Relaxed surfaces of ZnTiO3 (Imma)

Miller indices refer to the conventional cell with roughly a = 6.0 Å, b = 17.9 Å, c = 8.4 Å. A slab's termination, or an adsorbate's site, needn't be the most stable one. Unless it was free, the lattice is the bulk crystal's, which may come from another functional.

A (001) slab (48 O, 16 Ti and 16 Zn atoms), relaxed in r2SCAN+U with the first 17 atoms held:
80
Lattice="5.9672 0 0 0 17.7037 0 0 0 25.2723" pbc="T T F"
Zn 5.772 5.044 6.582
O 1.465 1.804 6.839
O 4.737 6.74 6.784
O 4.108 4.22 6.914
O 1.59 4.7 6.933
O 1.847 7.43 7.109
O 4.226 1.328 7.153
Ti 3.016 2.572 7.168
Ti 2.982 6.11 7.176
Zn 5.953 1.393 7.88
Zn 0.112 7.51 7.938
O 0.007 9.179 8.943
O 0.021 17.365 8.957
O 2.891 3.004 9.061
O 3.056 5.81 9.051
O 2.999 11.555 9.223
O 2.991 14.992 9.199
Zn 1.451 4.393 8.975
Zn 4.422 4.336 9.099
O 5.921 2.973 9.364
O 0.042 5.872 9.353
O 3.011 9.073 9.405
O 2.975 17.467 9.425
Ti 1.52 10.31 9.536
Ti 4.488 10.317 9.542
O 0.025 11.563 9.545
O 5.96 14.97 9.541
Ti 1.495 16.239 9.517
Ti 4.473 16.251 9.515
Zn 2.976 1.506 10.216
Zn 3.006 7.323 10.197
Zn 2.993 13.288 10.216
Ti 0.007 2.941 11.229
Ti 0.024 5.868 11.204
O 1.464 10.44 11.342
O 4.555 10.439 11.346
O 1.428 16.101 11.332
O 4.524 16.099 11.329
O 1.427 1.589 11.447
O 4.523 1.592 11.449
O 1.317 4.411 11.383
O 4.654 4.43 11.366
O 4.554 7.25 11.432
O 1.462 7.25 11.435
O 1.318 13.279 11.395
O 4.655 13.26 11.412
Ti 0.024 11.822 11.575
Ti 0.008 14.748 11.55
Zn 2.991 4.402 12.564
Zn 3.007 10.367 12.581
Zn 2.978 16.183 12.562
O 5.959 2.72 13.238
O 0.024 6.126 13.233
Ti 1.52 7.381 13.243
Ti 4.487 7.373 13.236
Ti 1.494 1.449 13.263
Ti 4.473 1.439 13.263
O 2.975 0.222 13.353
O 3.01 8.617 13.374
O 0.046 11.818 13.425
O 5.921 14.717 13.414
O 2.99 2.697 13.582
O 2.998 6.136 13.556
O 3.062 11.88 13.728
Zn 4.425 13.356 13.681
O 2.89 14.685 13.717
O 0.019 0.324 13.823
O 0.008 8.511 13.835
Zn 1.453 13.294 13.8
Zn 0.12 10.174 14.845
Zn 5.941 16.3 14.906
Ti 2.993 11.584 15.603
Ti 3.004 15.112 15.612
O 4.215 16.357 15.63
O 1.851 10.267 15.672
O 1.598 12.996 15.846
O 4.11 13.469 15.867
O 1.456 15.886 15.936
O 4.746 10.951 15.991
Zn 5.779 12.65 16.194
